Relaxed structures from a DFT study of H2Se adsorbed on Si(100)-(2×1), with one Cl on each dimer atom

They can include metastable forms and reference structures, such as a clean host or a free molecule. Learned potentials proposed many of the starting structures, and made any amorphous part.

A slab (Cl8H18SeSi56), relaxed in r2SCAN+rVV10 with the first 32 atoms held:
83
Lattice="10.8715 0 0 0 10.8715 0 0 0 28" pbc="T T F"
H 0.805 0.805 5.004
H 6.24 0.804 5
H 1.913 1.913 5.004
H 7.35 1.914 5
H 3.523 3.523 5.004
H 8.958 3.522 5
H 4.63 4.63 5.004
H 10.068 4.632 5
H 0.804 6.24 5
H 6.241 6.241 5.004
H 7.348 7.348 5.004
H 1.914 7.35 5
H 3.522 8.958 5
H 8.959 8.959 5.004
H 4.632 10.068 5
H 10.066 10.066 5.004
Si 0 0 5.927
Si 5.436 0 5.927
Si 2.718 2.718 5.927
Si 8.154 2.718 5.927
Si 0 5.436 5.927
Si 5.436 5.436 5.927
Si 2.718 8.154 5.927
Si 8.154 8.154 5.927
Si 4.077 1.359 7.286
Si 9.513 1.359 7.286
Si 1.359 4.077 7.286
Si 6.795 4.077 7.286
Si 4.077 6.795 7.286
Si 9.513 6.795 7.286
Si 1.359 9.513 7.286
Si 6.795 9.513 7.286
Si 8.132 0.022 8.643
Si 5.458 2.696 8.643
Si 10.85 2.74 8.643
Si 8.175 5.414 8.643
Si 2.696 5.458 8.643
Si 0.022 8.132 8.643
Si 5.414 8.176 8.643
Si 2.74 10.85 8.643
Si 1.359 1.359 9.922
Si 4.077 4.077 9.922
Si 6.795 6.795 9.922
Si 9.513 9.513 9.922
Si 6.795 1.359 10.077
Si 9.512 4.077 10.077
Si 1.359 6.795 10.077
Si 4.077 9.513 10.077
Si 0 0 11.244
Si 2.718 2.718 11.243
Si 5.435 5.436 11.245
Si 8.153 8.154 11.244
Si 5.435 0 11.473
Si 8.153 2.718 11.474
Si 0 5.436 11.473
Si 2.718 8.154 11.474
Si 9.578 1.294 12.724
Si 4.01 1.424 12.724
Si 1.425 4.012 12.724
Si 6.729 4.143 12.725
Si 4.142 6.73 12.725
Si 9.447 6.861 12.724
Si 6.859 9.447 12.724
Si 1.294 9.579 12.725
Si 2.214 0.504 13.938
Si 0.504 2.215 13.936
Si 4.93 3.222 13.936
Si 3.22 4.933 13.938
Si 7.65 5.941 13.936
Si 5.938 7.651 13.938
Si 10.368 8.657 13.938
Si 8.657 10.367 13.935
Cl 2.708 0.009 15.874
Cl 0.003 2.716 15.871
Cl 5.423 2.719 15.872
Cl 2.724 5.427 15.873
Cl 8.153 5.446 15.872
Cl 5.444 8.146 15.874
Cl 10.863 8.163 15.873
Cl 8.154 10.865 15.871
H 8.132 2.719 17.262
H 9.158 1.681 18.744
Se 8.139 2.733 18.725

A slab (Cl8H18SeSi56), relaxed in r2SCAN+rVV10 with the first 32 atoms held:
83
Lattice="10.8715 0 0 0 10.8715 0 0 0 28" pbc="T T F"
H 0.805 0.805 5.004
H 6.24 0.804 5
H 1.913 1.913 5.004
H 7.35 1.914 5
H 3.523 3.523 5.004
H 8.958 3.522 5
H 4.63 4.63 5.004
H 10.068 4.632 5
H 0.804 6.24 5
H 6.241 6.241 5.004
H 7.348 7.348 5.004
H 1.914 7.35 5
H 3.522 8.958 5
H 8.959 8.959 5.004
H 4.632 10.068 5
H 10.066 10.066 5.004
Si 0 0 5.927
Si 5.436 0 5.927
Si 2.718 2.718 5.927
Si 8.154 2.718 5.927
Si 0 5.436 5.927
Si 5.436 5.436 5.927
Si 2.718 8.154 5.927
Si 8.154 8.154 5.927
Si 4.077 1.359 7.286
Si 9.513 1.359 7.286
Si 1.359 4.077 7.286
Si 6.795 4.077 7.286
Si 4.077 6.795 7.286
Si 9.513 6.795 7.286
Si 1.359 9.513 7.286
Si 6.795 9.513 7.286
Si 8.132 0.022 8.643
Si 5.458 2.696 8.643
Si 10.85 2.74 8.643
Si 8.176 5.414 8.643
Si 2.697 5.457 8.643
Si 0.022 8.132 8.643
Si 5.414 8.175 8.643
Si 2.74 10.85 8.643
Si 1.359 1.359 9.922
Si 4.077 4.077 9.922
Si 6.795 6.795 9.922
Si 9.513 9.513 9.922
Si 6.795 1.36 10.077
Si 9.513 4.077 10.077
Si 1.36 6.795 10.077
Si 4.077 9.513 10.077
Si -0.001 0 11.244
Si 2.719 2.717 11.243
Si 5.436 5.435 11.245
Si 8.154 8.153 11.243
Si 5.436 0 11.473
Si 8.154 2.718 11.474
Si 0 5.436 11.473
Si 2.719 8.154 11.473
Si 9.579 1.294 12.725
Si 4.012 1.425 12.724
Si 1.424 4.01 12.723
Si 6.73 4.143 12.726
Si 4.143 6.729 12.725
Si 9.448 6.861 12.724
Si 6.863 9.448 12.723
Si 1.294 9.579 12.723
Si 2.216 0.504 13.937
Si 0.505 2.214 13.938
Si 4.933 3.221 13.939
Si 3.221 4.93 13.934
Si 7.652 5.94 13.939
Si 5.942 7.651 13.934
Si 10.37 8.658 13.936
Si 8.659 10.368 13.938
Cl 0.01 2.71 15.873
Cl 5.426 2.724 15.874
Cl 2.712 5.424 15.87
Cl 8.148 5.446 15.874
Cl -0.001 8.155 15.87
Cl 5.446 8.161 15.869
Cl 2.711 10.87 15.871
Cl 8.162 10.863 15.874
H 2.927 7.935 17.34
Se 2.492 8.341 18.676
H 3.479 7.448 19.287

A slab (Cl8H18SeSi56), relaxed in r2SCAN+rVV10 with the first 32 atoms held:
83
Lattice="10.8715 0 0 0 10.8715 0 0 0 28" pbc="T T F"
H 0.805 0.805 5.004
H 6.24 0.804 5
H 1.913 1.913 5.004
H 7.35 1.914 5
H 3.523 3.523 5.004
H 8.958 3.522 5
H 4.63 4.63 5.004
H 10.068 4.632 5
H 0.804 6.24 5
H 6.241 6.241 5.004
H 7.348 7.348 5.004
H 1.914 7.35 5
H 3.522 8.958 5
H 8.959 8.959 5.004
H 4.632 10.068 5
H 10.066 10.066 5.004
Si 0 0 5.927
Si 5.436 0 5.927
Si 2.718 2.718 5.927
Si 8.154 2.718 5.927
Si 0 5.436 5.927
Si 5.436 5.436 5.927
Si 2.718 8.154 5.927
Si 8.154 8.154 5.927
Si 4.077 1.359 7.286
Si 9.513 1.359 7.286
Si 1.359 4.077 7.286
Si 6.795 4.077 7.286
Si 4.077 6.795 7.286
Si 9.513 6.795 7.286
Si 1.359 9.513 7.286
Si 6.795 9.513 7.286
Si 8.132 0.022 8.643
Si 5.458 2.696 8.643
Si 10.85 2.74 8.643
Si 8.176 5.414 8.643
Si 2.696 5.458 8.643
Si 0.022 8.132 8.643
Si 5.414 8.176 8.643
Si 2.74 10.85 8.643
Si 1.359 1.359 9.922
Si 4.077 4.077 9.922
Si 6.795 6.795 9.922
Si 9.512 9.512 9.922
Si 6.795 1.359 10.077
Si 9.513 4.077 10.077
Si 1.359 6.795 10.077
Si 4.077 9.513 10.077
Si 0 0 11.244
Si 2.719 2.718 11.244
Si 5.436 5.436 11.245
Si 8.154 8.154 11.244
Si 5.436 0 11.473
Si 8.153 2.719 11.474
Si 0 5.436 11.473
Si 2.718 8.154 11.473
Si 9.577 1.293 12.724
Si 4.012 1.424 12.725
Si 1.425 4.012 12.724
Si 6.73 4.144 12.726
Si 4.143 6.73 12.725
Si 9.447 6.86 12.725
Si 6.86 9.447 12.725
Si 1.294 9.578 12.724
Si 2.216 0.502 13.938
Si 0.505 2.213 13.933
Si 4.931 3.223 13.936
Si 3.221 4.934 13.938
Si 7.65 5.942 13.939
Si 5.939 7.652 13.939
Si 10.369 8.656 13.937
Si 8.659 10.366 13.937
Cl 2.709 0.008 15.873
Cl 0.012 2.71 15.873
Cl 5.418 2.729 15.877
Cl 2.725 5.427 15.873
Cl 8.135 5.445 15.876
Cl 5.442 8.148 15.872
Cl 10.867 8.16 15.872
Cl 8.173 10.863 15.875
H 8.235 2.74 17.324
Se 7.988 2.709 18.766
H 9.382 3.072 19.03

A slab (Cl8H18SeSi56), relaxed in r2SCAN+rVV10 with the first 32 atoms held:
83
Lattice="10.8715 0 0 0 10.8715 0 0 0 28" pbc="T T F"
H 0.805 0.805 5.004
H 6.24 0.804 5
H 1.913 1.913 5.004
H 7.35 1.914 5
H 3.523 3.523 5.004
H 8.958 3.522 5
H 4.63 4.63 5.004
H 10.068 4.632 5
H 0.804 6.24 5
H 6.241 6.241 5.004
H 7.348 7.348 5.004
H 1.914 7.35 5
H 3.522 8.958 5
H 8.959 8.959 5.004
H 4.632 10.068 5
H 10.066 10.066 5.004
Si 0 0 5.927
Si 5.436 0 5.927
Si 2.718 2.718 5.927
Si 8.154 2.718 5.927
Si 0 5.436 5.927
Si 5.436 5.436 5.927
Si 2.718 8.154 5.927
Si 8.154 8.154 5.927
Si 4.077 1.359 7.286
Si 9.513 1.359 7.286
Si 1.359 4.077 7.286
Si 6.795 4.077 7.286
Si 4.077 6.795 7.286
Si 9.513 6.795 7.286
Si 1.359 9.513 7.286
Si 6.795 9.513 7.286
Si 8.132 0.022 8.643
Si 5.458 2.696 8.643
Si 10.85 2.74 8.643
Si 8.175 5.415 8.643
Si 2.696 5.458 8.643
Si 0.022 8.132 8.643
Si 5.414 8.176 8.643
Si 2.74 10.85 8.643
Si 1.359 1.359 9.922
Si 4.077 4.077 9.922
Si 6.795 6.795 9.922
Si 9.513 9.513 9.923
Si 6.795 1.359 10.077
Si 9.513 4.077 10.077
Si 1.359 6.795 10.077
Si 4.077 9.513 10.077
Si 0 0.001 11.244
Si 2.718 2.718 11.243
Si 5.436 5.436 11.244
Si 8.154 8.154 11.245
Si 5.436 0 11.474
Si 8.154 2.719 11.473
Si 0 5.437 11.474
Si 2.718 8.154 11.473
Si 9.577 1.293 12.725
Si 4.012 1.425 12.723
Si 1.425 4.013 12.723
Si 6.73 4.144 12.724
Si 4.143 6.731 12.724
Si 9.447 6.861 12.726
Si 6.861 9.447 12.726
Si 1.293 9.578 12.725
Si 2.214 0.504 13.935
Si 0.504 2.215 13.934
Si 4.933 3.223 13.935
Si 3.222 4.934 13.935
Si 7.651 5.94 13.939
Si 5.939 7.651 13.939
Si 10.368 8.657 13.939
Si 8.657 10.369 13.939
Cl 2.708 0.015 15.875
Cl 0.015 2.709 15.875
Cl 5.418 2.729 15.874
Cl 2.727 5.42 15.873
Cl 8.148 5.44 15.873
Cl 5.439 8.147 15.873
Cl 10.869 8.16 15.873
Cl 8.16 10.869 15.873
H 2.513 2.536 17.592
Se 3.033 3.006 18.876
H 2.086 2.151 19.595
